Relaxed crystal structures

Na2CrS2 (Cmc21), relaxed in r2SCAN:
{"group": "Cmc2_1", "cell": {"a": 3.589, "b": 10.589, "c": 10.891}, "sites": [["Cr", "4a", 0, 0.1314, 0], ["S", "4a", 0, 0.7239, 0.1198], ["S", "4a", 0, 0.5316, 0.8895], ["Na", "4a", 0, 0.4243, 0.138], ["Na", "4a", 0, 0.1665, 0.3262]]}

Cs6Cr5S8 (I4mm), relaxed in r2SCAN:
{"group": "I4mm", "cell": {"a": 11.664, "c": 8.475}, "sites": [["Cs", "4b", 0, 0.5, 0], ["Cs", "8c", 0.1896, 0.1896, 0.0667], ["Cr", "2a", 0, 0, 0.3434], ["Cr", "8c", 0.1122, 0.1122, 0.596], ["S", "8d", 0.2019, 0, 0.3884], ["S", "8d", 0.2326, 0, 0.7678]]}

Cs2CrS2 (P-1), relaxed in r2SCAN:
{"group": "P-1", "cell": {"a": 9.336, "b": 9.512, "c": 9.767, "alpha": 94.04, "beta": 118.24, "gamma": 115.23}, "sites": [["Cs", "2i", 0.1558, 0.0548, 0.2347], ["Cs", "2i", 0.1842, 0.86, 0.6487], ["Cs", "2i", 0.2633, 0.5501, 0.403], ["Cs", "2i", 0.2848, 0.7388, 0.0535], ["Cr", "2i", 0.26, 0.3134, 0.854], ["Cr", "2i", 0.4938, 0.5681, 0.8258], ["S", "2i", 0.1662, 0.4872, 0.7149], ["S", "2i", 0.1758, 0.3513, 0.0497], ["S", "2i", 0.3402, 0.28, 0.6496], ["S", "2i", 0.3644, 0.1473, 0.0128]]}

Rb6Cr5S8 (I4mm), relaxed in r2SCAN:
{"group": "I4mm", "cell": {"a": 11.361, "c": 8.137}, "sites": [["Rb", "4b", 0, 0.5, 0], ["Rb", "8c", 0.1874, 0.1874, 0.0598], ["Cr", "2a", 0, 0, 0.3287], ["Cr", "8c", 0.1147, 0.1147, 0.5905], ["S", "8d", 0.2074, 0, 0.3747], ["S", "8d", 0.2388, 0, 0.7688]]}

Cs6Cr5S8 (Cm), relaxed in r2SCAN:
{"group": "Cm", "cell": {"a": 17.505, "b": 8.187, "c": 8.736, "beta": 110.37}, "sites": [["Cs", "2a", 0, 0, 0], ["Cs", "2a", 0.101, 0, 0.5447], ["Cs", "2a", 0.2917, 0, 0.4001], ["Cs", "2a", 0.3952, 0, 0.9031], ["Cs", "2a", 0.5186, 0, 0.3634], ["Cs", "2a", 0.8057, 0, 0.4593], ["Cr", "2a", 0.611, 0, 0.0179], ["Cr", "2a", 0.6548, 0, 0.7503], ["Cr", "2a", 0.8044, 0, 0.9811], ["Cr", "4b", 0.2079, 0.2498, 0.0014], ["S", "4b", 0.0698, 0.2965, 0.8019], ["S", "4b", 0.1453, 0.277, 0.2067], ["S", "4b", 0.2524, 0.2933, 0.7684], ["S", "4b", 0.3506, 0.275, 0.1668]]}
